Relaxed crystal structures

Ni3Fe3O8 (Imm2), relaxed in r2SCAN:
{"group": "Imm2", "cell": {"a": 5.869, "b": 5.856, "c": 8.238}, "sites": [["Fe", "2a", 0, 0, 0.122], ["Ni", "2b", 0, 0.5, 0.8787], ["Ni", "4d", 0, 0.2494, 0.5001], ["Fe", "4c", 0.2493, 0, 0.7496], ["O", "4d", 0, 0.2639, 0.252], ["O", "4d", 0, 0.237, 0.7472], ["O", "4c", 0.2604, 0, 0.9912], ["O", "4c", 0.2393, 0, 0.5074]]}

Ni3Fe3O8 (C2/m), relaxed in r2SCAN:
{"group": "I2/m", "cell": {"a": 5.836, "b": 5.914, "c": 8.133, "beta": 88.55}, "sites": [["Fe", "2c", 0.5, 0.5, 0], ["Ni", "2b", 0, 0.5, 0], ["Ni", "4e", 0.25, 0.25, 0.25], ["Fe", "4f", 0.25, 0.25, 0.75], ["O", "4i", 0.9961, 0, 0.2539], ["O", "4i", 0.5067, 0, 0.248], ["O", "8j", 0.2394, 0.2837, 0.9975]]}
